Relaxed structures from a DFT study of these cases:
- a top Si atom (originally bonded to 4 O) carrying 2 hfac (the surface has 2 H on its O atoms) on amorphous SiO2 with 1.4 free OH per nm²
- a top Si atom (originally bonded to 4 O) carrying 3 hfac (the surface has 3 H on its O atoms) on amorphous SiO2 with 1.4 free OH per nm²
- a top Si atom (originally bonded to 4 O) on amorphous SiO2 with 1.4 free OH per nm²

They can include metastable forms and reference structures, such as a clean host or a free molecule. Learned potentials proposed many of the starting structures, and made any amorphous part.

A slab (C15F18H14O64Si29), relaxed in r2SCAN+rVV10 with the first 34 atoms held:
140
Lattice="12.0481 0 0 -0.1842 12.0409 0 0 0 30" pbc="T T F"
H 6.495 8.504 6
H 1.397 2.37 6.221
H 5.891 4.253 6.189
H 11.44 11.547 6.236
O 0.269 11.591 6.618
O 0.771 2.226 6.933
O 8.161 3.645 7.092
H 10.633 4.226 7.212
Si 6.606 3.958 7.436
Si 6.571 8.685 7.449
Si 0.771 0.764 7.654
O 7.192 10.182 7.744
H 2.94 4.14 7.884
Si 9.444 3.98 8.027
O 5.941 2.668 8.148
O 7.549 7.546 8.092
O 5.076 8.57 8.086
O 2.237 0.405 8.21
O 6.488 5.182 8.481
O 9.145 0.083 8.704
O 11.695 0.874 8.784
O 9.067 5.368 8.81
O 3.884 10.753 8.875
O 9.703 2.679 8.951
Si 7.654 6.183 8.968
Si 7.948 10.878 9.001
Si 3.326 0.06 9.346
Si 10.2 1.178 9.301
Si 4.285 9.267 9.312
O 8.806 9.659 9.647
O 2.968 8.441 9.835
O 6.863 11.426 10.101
O 5.329 9.28 10.562
O 2.308 11.819 10.685
Si 3.035 4.287 9.373
O 4.471 1.137 9.633
Si 5.361 2.461 9.624
O 3.093 5.877 9.562
O 4.408 3.691 10.025
O 1.806 3.637 10.221
O 7.337 6.42 10.534
O 6.676 2.359 10.559
Si 2.872 7.05 10.624
O 10.356 1.041 10.881
O 1.417 6.902 11.291
Si 9.12 9.459 11.261
O 9.088 3.184 11.612
O 11.732 3.171 11.689
Si 1.289 3.341 11.742
O 4.102 7.111 11.687
O 10.572 10.015 11.669
Si 7.044 11.533 11.704
Si 7.673 2.446 11.795
O 9.002 7.916 11.783
Si 10.432 2.278 11.935
Si 5.028 8.43 11.949
Si 7.661 6.991 12.01
O 7.97 10.277 12.07
Si 1.975 0.288 12.153
O 8.122 0.851 12.177
O 1.958 1.933 12.235
H 10.826 6.813 12.407
O 6.436 7.911 12.529
O 0.295 11.787 12.476
O 5.73 11.809 12.599
O 1.546 4.68 12.669
O 11.354 6.06 12.711
Si 0.936 6.21 12.681
O 4.234 9.409 12.923
O 6.886 3.013 13.047
Si 11.246 10.702 13.001
O 7.894 5.811 13.083
O 2.817 11.703 13.238
O 10.314 1.62 13.372
O 1.429 7.231 13.84
O -0.011 9.521 13.783
O 10.008 11.318 13.882
Si 9.116 0.554 13.953
H 10.221 5.186 13.965
Si 3.553 10.444 13.957
Si 5.971 12.003 14.259
O 7.558 11.633 14.39
Si 7.14 2.616 14.613
Si 1.103 8.655 14.612
O 9.675 4.924 14.731
Si 8.105 5.379 14.651
O 2.446 9.579 14.761
O 5.969 1.489 14.858
O 8.533 1.839 14.885
O 4.781 11.071 14.857
F 3.786 3.72 15.01
F 1.649 3.435 15.14
O 7.218 4.112 15.256
O 7.762 6.689 15.515
F 0.107 0.932 15.739
H 4.238 5.832 15.745
F 4.98 8.136 15.707
C 2.752 3.653 15.863
H 11.004 5.405 15.852
O 0.583 8.306 16.084
H 0.25 7.399 16.233
O 11.834 5.622 16.313
H 7.388 6.644 16.397
C 3.512 5.928 16.538
F 10.347 0.158 16.657
F 2.94 2.584 16.653
C 2.633 4.914 16.725
C 11.43 0.927 16.854
C 4.741 8.067 17.028
O 11.964 3.189 17.155
C 11.03 2.345 17.271
C 3.571 7.104 17.373
F 4.534 9.287 17.489
F 5.878 7.588 17.609
O 1.74 4.858 17.672
F 0.107 0.379 17.833
H 9.014 1.828 17.8
C 9.763 2.601 17.772
Si 0.018 4.886 17.782
C 9.468 3.893 18.167
O 10.264 4.884 18.163
F 7.647 5.406 18.267
O 2.881 7.393 18.33
F 7.178 3.292 18.378
O 0.051 6.494 18.617
C 8.077 4.22 18.715
F 0.658 9.052 18.974
O 0.215 4.061 19.389
C 0.671 6.783 19.678
C 0.688 8.274 20.035
F 8.135 4.282 20.052
C 0.828 4.537 20.405
C 1.16 5.856 20.599
F 11.63 8.519 20.775
F 1.751 8.575 20.787
F 1.93 2.534 20.939
C 1.137 3.476 21.458
H 1.681 6.18 21.485
F 0.004 2.892 21.865
F 1.748 3.999 22.526

A slab (C15F18H14O64Si29), relaxed in r2SCAN+rVV10 with the first 34 atoms held:
140
Lattice="12.0481 0 0 -0.1842 12.0409 0 0 0 30" pbc="T T F"
H 6.495 8.504 6
H 1.397 2.37 6.221
H 5.891 4.253 6.189
H 11.44 11.547 6.236
O 0.269 11.591 6.618
O 0.771 2.226 6.933
O 8.161 3.645 7.092
H 10.633 4.226 7.212
Si 6.606 3.958 7.436
Si 6.571 8.685 7.449
Si 0.771 0.764 7.654
O 7.192 10.182 7.744
H 2.94 4.14 7.884
Si 9.444 3.98 8.027
O 5.941 2.668 8.148
O 7.549 7.546 8.092
O 5.076 8.57 8.086
O 2.237 0.405 8.21
O 6.488 5.182 8.481
O 9.145 0.083 8.704
O 11.695 0.874 8.784
O 9.067 5.368 8.81
O 3.884 10.753 8.875
O 9.703 2.679 8.951
Si 7.654 6.183 8.968
Si 7.948 10.878 9.001
Si 3.326 0.06 9.346
Si 10.2 1.178 9.301
Si 4.285 9.267 9.312
O 8.806 9.659 9.647
O 2.968 8.441 9.835
O 6.863 11.426 10.101
O 5.329 9.28 10.562
O 2.308 11.819 10.685
Si 3.037 4.282 9.372
O 4.47 1.137 9.638
Si 5.363 2.46 9.624
O 3.081 5.871 9.568
O 4.413 3.692 10.026
O 1.813 3.609 10.21
O 7.326 6.401 10.538
O 6.684 2.347 10.553
Si 2.863 7.049 10.625
O 10.361 1.053 10.882
O 1.415 6.913 11.299
Si 9.111 9.449 11.262
O 9.092 3.189 11.615
O 11.749 3.176 11.709
Si 1.309 3.34 11.74
O 4.096 7.11 11.686
O 10.559 10.025 11.666
Si 7.043 11.534 11.702
Si 7.679 2.45 11.787
O 8.962 7.927 11.775
Si 10.442 2.29 11.937
Si 5.033 8.419 11.941
Si 7.663 6.979 12.011
Si 1.967 0.285 12.148
O 7.968 10.286 12.075
O 8.127 0.852 12.187
O 1.967 1.927 12.245
O 6.425 7.893 12.539
O 0.286 11.79 12.471
O 1.609 4.677 12.65
O 11.369 6.105 12.632
O 5.728 11.823 12.597
Si 0.917 6.19 12.665
O 4.244 9.406 12.921
O 6.879 3.011 13.034
Si 11.232 10.706 12.988
O 7.858 5.807 13.105
O 2.794 11.681 13.243
H 10.83 5.584 13.254
O 10.318 1.62 13.369
O 1.423 7.214 13.848
O -0.004 9.538 13.783
Si 9.111 0.558 13.933
Si 3.564 10.439 13.947
O 10.006 11.321 13.89
Si 5.971 12.017 14.254
O 7.553 11.64 14.396
Si 7.144 2.629 14.598
O 9.757 4.897 14.57
Si 8.202 5.363 14.639
Si 1.113 8.658 14.557
O 2.477 9.543 14.773
O 5.97 1.504 14.859
O 8.533 1.844 14.876
O 4.777 11.083 14.855
F 1.653 3.549 15.177
F 3.809 3.693 15.17
O 7.248 4.127 15.236
H 10.367 5.158 15.302
F 5.201 8.183 15.611
F 0.145 1.158 15.663
O 8.063 6.613 15.65
H 4.357 5.825 15.773
C 2.724 3.749 15.949
O 0.511 8.293 16.03
H 11.828 6.622 16.175
H 7.315 6.708 16.242
O 11.576 5.686 16.324
C 3.561 6.043 16.47
F 10.448 0.303 16.631
C 2.622 5.084 16.694
C 11.498 1.119 16.792
F 2.796 2.741 16.833
H 1.108 8.361 16.787
C 4.871 8.127 16.912
C 3.57 7.312 17.136
C 11.05 2.516 17.232
O 11.987 3.373 17.209
F 4.784 9.352 17.391
F 5.901 7.498 17.546
H 9.014 1.968 17.616
O 1.684 5.174 17.582
C 9.761 2.74 17.683
F 0.23 0.604 17.754
Si -0.037 5.058 17.796
O 2.709 7.801 17.855
C 9.465 3.983 18.217
O 10.268 4.958 18.34
F 7.197 3.315 18.442
F 7.612 5.441 18.414
O -0.035 6.699 18.578
C 8.075 4.255 18.801
F 0.446 9.29 18.792
O 0.353 4.302 19.414
C 0.635 7.058 19.588
C 0.604 8.561 19.888
F 8.161 4.258 20.141
C 0.994 4.852 20.368
C 1.245 6.201 20.499
F 1.714 8.948 20.519
F 11.607 8.8 20.704
F 2.239 2.929 20.883
H 1.802 6.588 21.335
C 1.451 3.855 21.433
F 0.391 3.242 21.971
F 2.131 4.459 22.414

A slab (C15F18H14O64Si29), relaxed in r2SCAN+rVV10 with the first 34 atoms held:
140
Lattice="12.0481 0 0 -0.1842 12.0409 0 0 0 30" pbc="T T F"
H 6.495 8.504 6
H 1.397 2.37 6.221
H 5.891 4.253 6.189
H 11.44 11.547 6.236
O 0.269 11.591 6.618
O 0.771 2.226 6.933
O 8.161 3.645 7.092
H 10.633 4.226 7.212
Si 6.606 3.958 7.436
Si 6.571 8.685 7.449
Si 0.771 0.764 7.654
O 7.192 10.182 7.744
H 2.94 4.14 7.884
Si 9.444 3.98 8.027
O 5.941 2.668 8.148
O 7.549 7.546 8.092
O 5.076 8.57 8.086
O 2.237 0.405 8.21
O 6.488 5.182 8.481
O 9.145 0.083 8.704
O 11.695 0.874 8.784
O 9.067 5.368 8.81
O 3.884 10.753 8.875
O 9.703 2.679 8.951
Si 7.654 6.183 8.968
Si 7.948 10.878 9.001
Si 3.326 0.06 9.346
Si 10.2 1.178 9.301
Si 4.285 9.267 9.312
O 8.806 9.659 9.647
O 2.968 8.441 9.835
O 6.863 11.426 10.101
O 5.329 9.28 10.562
O 2.308 11.819 10.685
Si 3.037 4.289 9.373
O 4.468 1.139 9.635
Si 5.36 2.461 9.621
O 3.093 5.88 9.568
O 4.414 3.695 10.027
O 1.81 3.637 10.216
O 6.691 2.345 10.529
O 7.354 6.392 10.558
Si 2.868 7.049 10.634
O 10.355 1.062 10.882
O 1.439 6.91 11.335
Si 9.12 9.452 11.26
O 9.083 3.199 11.606
O 11.747 3.184 11.687
Si 1.303 3.363 11.746
O 4.123 7.096 11.687
O 10.56 10.047 11.655
Si 7.047 11.529 11.698
Si 7.676 2.452 11.77
O 8.974 7.928 11.808
Si 10.439 2.308 11.93
Si 5.019 8.443 11.941
Si 7.656 6.996 12.034
Si 1.978 0.308 12.147
O 7.977 10.283 12.071
O 8.114 0.856 12.174
O 1.974 1.949 12.234
O 6.429 7.948 12.523
O 0.294 11.816 12.471
O 5.718 11.776 12.576
O 1.605 4.691 12.667
Si 0.93 6.216 12.723
O 11.384 6.049 12.761
O 4.183 9.395 12.906
O 6.843 3.013 12.996
Si 11.24 10.73 12.98
O 7.765 5.89 13.236
O 2.824 11.725 13.234
O 10.307 1.628 13.356
H 10.878 6.6 13.384
H 4.936 5.974 13.623
O -0.018 9.546 13.751
Si 9.105 0.574 13.92
O 1.426 7.254 13.889
Si 3.536 10.448 13.942
O 10.007 11.333 13.892
Si 5.962 11.968 14.23
O 7.554 11.627 14.358
O 5.367 5.921 14.481
Si 7.079 2.589 14.558
Si 6.947 5.579 14.637
Si 1.086 8.697 14.607
O 5.921 1.451 14.802
O 8.489 1.855 14.833
F 0.077 3.324 14.785
H 9.585 8.251 14.807
O 2.424 9.619 14.763
O 4.789 11.022 14.844
O 10.192 7.51 14.912
O 7.011 4.043 15.242
H 9.664 6.793 15.301
O 10.074 4.841 15.534
O 7.569 6.475 15.829
C 11.754 3.235 16.054
H 11.679 8.06 16.054
O 0.528 8.431 16.1
F 3.399 7.586 16.245
F 11.21 2.024 16.269
C 10.738 4.353 16.425
F 8.945 10.724 16.706
F 0.819 3.31 16.815
F 2.487 5.724 16.885
F 6.881 11.278 17.134
C 3.369 6.674 17.202
O 7.731 8.443 17.298
C 4.767 6.091 17.417
O 5.689 6.96 17.369
Si 7.489 6.665 17.476
F 7.418 2.263 17.584
C 8.009 10.76 17.644
H 4.079 4.078 17.701
C 4.93 4.739 17.69
C 10.703 4.673 17.835
O 9.176 6.507 17.799
C 6.203 4.259 17.924
O 7.28 4.934 17.89
F 5.335 2.06 18.147
C 7.708 9.356 18.181
C 6.434 2.797 18.312
F 2.968 7.258 18.344
C 9.948 5.64 18.403
H 11.351 4.108 18.487
F 8.421 11.571 18.627
O 7.142 6.877 19.3
C 7.392 9.209 19.519
F 6.793 2.739 19.603
C 10.018 5.791 19.924
C 7.093 7.939 19.983
H 7.369 10.061 20.176
F 9.879 7.077 20.288
F 11.175 5.351 20.432
F 9.031 5.091 20.51
F 5.37 7.253 21.408
C 6.625 7.721 21.425
F 7.396 6.832 22.048
F 6.639 8.86 22.124

A slab (C15F18H14O64Si29), relaxed in r2SCAN+rVV10 with the first 34 atoms held:
140
Lattice="12.0481 0 0 -0.1842 12.0409 0 0 0 30" pbc="T T F"
H 6.495 8.504 6
H 1.397 2.37 6.221
H 5.891 4.253 6.189
H 11.44 11.547 6.236
O 0.269 11.591 6.618
O 0.771 2.226 6.933
O 8.161 3.645 7.092
H 10.633 4.226 7.212
Si 6.606 3.958 7.436
Si 6.571 8.685 7.449
Si 0.771 0.764 7.654
O 7.192 10.182 7.744
H 2.94 4.14 7.884
Si 9.444 3.98 8.027
O 5.941 2.668 8.148
O 7.549 7.546 8.092
O 5.076 8.57 8.086
O 2.237 0.405 8.21
O 6.488 5.182 8.481
O 9.145 0.083 8.704
O 11.695 0.874 8.784
O 9.067 5.368 8.81
O 3.884 10.753 8.875
O 9.703 2.679 8.951
Si 7.654 6.183 8.968
Si 7.948 10.878 9.001
Si 3.326 0.06 9.346
Si 10.2 1.178 9.301
Si 4.285 9.267 9.312
O 8.806 9.659 9.647
O 2.968 8.441 9.835
O 6.863 11.426 10.101
O 5.329 9.28 10.562
O 2.308 11.819 10.685
Si 2.902 4.274 9.38
Si 5.318 2.521 9.623
O 2.97 5.866 9.585
O 4.49 1.138 9.652
O 4.273 3.68 10.003
O 1.666 3.621 10.244
O 7.366 6.445 10.545
O 6.604 2.723 10.57
Si 2.873 7.055 10.645
O 10.399 1.046 10.897
Si 9.198 9.505 11.246
O 1.471 6.944 11.416
O 10.708 9.967 11.58
O 9.15 3.235 11.656
O 4.16 7.106 11.653
Si 7.143 11.623 11.667
O 8.022 1.008 11.843
Si 7.671 2.573 11.751
Si 1.278 3.299 11.814
O 9.021 7.976 11.804
Si 5.039 8.449 11.933
O 11.747 3.011 12.009
Si 7.68 7.06 12.002
Si 10.36 2.192 12.051
O 8.158 10.436 12.081
Si 2.071 0.292 12.175
O 2.066 1.928 12.25
O 6.479 8.032 12.516
O 0.395 11.78 12.511
H 10.98 6.83 12.603
O 5.866 11.745 12.647
O 1.631 4.641 12.698
Si 1.07 6.186 12.802
Si 11.459 10.553 12.91
O 11.504 6.101 12.95
O 4.271 9.396 12.951
O 6.996 3.106 13.08
O 7.788 5.963 13.184
O 2.936 11.714 13.253
O 10.036 1.51 13.492
O 0.3 9.35 13.525
O 1.719 7.141 13.963
Si 3.691 10.477 13.995
O 10.302 11.035 13.953
Si 6.288 0.042 14.248
Si 9.554 0.249 14.426
O 7.738 11.919 14.445
H 6.364 7.777 14.638
Si 1.323 8.615 14.561
Si 6.789 2.918 14.662
Si 7.234 5.739 14.725
O 5.914 1.544 14.767
O 2.602 9.604 14.83
O 4.96 11.074 14.871
O 6.285 4.433 15.02
F 0.528 3.975 15.182
O 6.389 7.019 15.229
H 9.391 5.863 15.373
O 8.122 2.656 15.565
O 8.574 5.414 15.614
H 8.581 3.491 15.766
F 8.819 8.621 15.798
O 0.537 8.417 15.938
O 9.958 0.551 15.968
H 9.422 1.279 16.312
C 0.19 3.76 16.444
F 10.898 3.551 16.486
O 3.035 4.665 16.761
O 0.272 6.084 16.775
F 0.79 2.659 16.881
F 4.919 2.81 17.104
C 8.832 8.881 17.124
C 0.49 4.971 17.332
O 2.347 7.394 17.296
F 8.137 9.999 17.329
F 1.703 0.006 17.371
C 4.004 5 17.419
Si 0.66 7.732 17.435
C 10.294 9.016 17.549
O 10.902 7.9 17.637
H 10.271 11.162 17.627
F 3.703 9.734 17.669
F 8.233 7.877 17.756
C 10.854 10.264 17.754
C 4.953 3.873 17.905
C 4.341 6.307 17.919
C 3.514 7.384 17.859
F 6.232 4.266 18.027
C 0.139 10.323 18.128
O 0.928 9.333 18.221
H 5.306 6.439 18.381
C 0.806 11.664 18.437
C 3.973 8.706 18.479
F 0.084 0.571 18.705
C 0.823 4.779 18.671
F 5.29 8.714 18.728
F 4.537 3.479 19.129
H 1.008 3.79 19.056
O 0.696 7.097 19.118
C 0.885 5.886 19.485
F 1.627 11.559 19.48
F 3.34 8.914 19.646
C 1.188 5.759 20.976
F 1.326 4.482 21.343
F 2.323 6.406 21.262
F 0.202 6.302 21.696
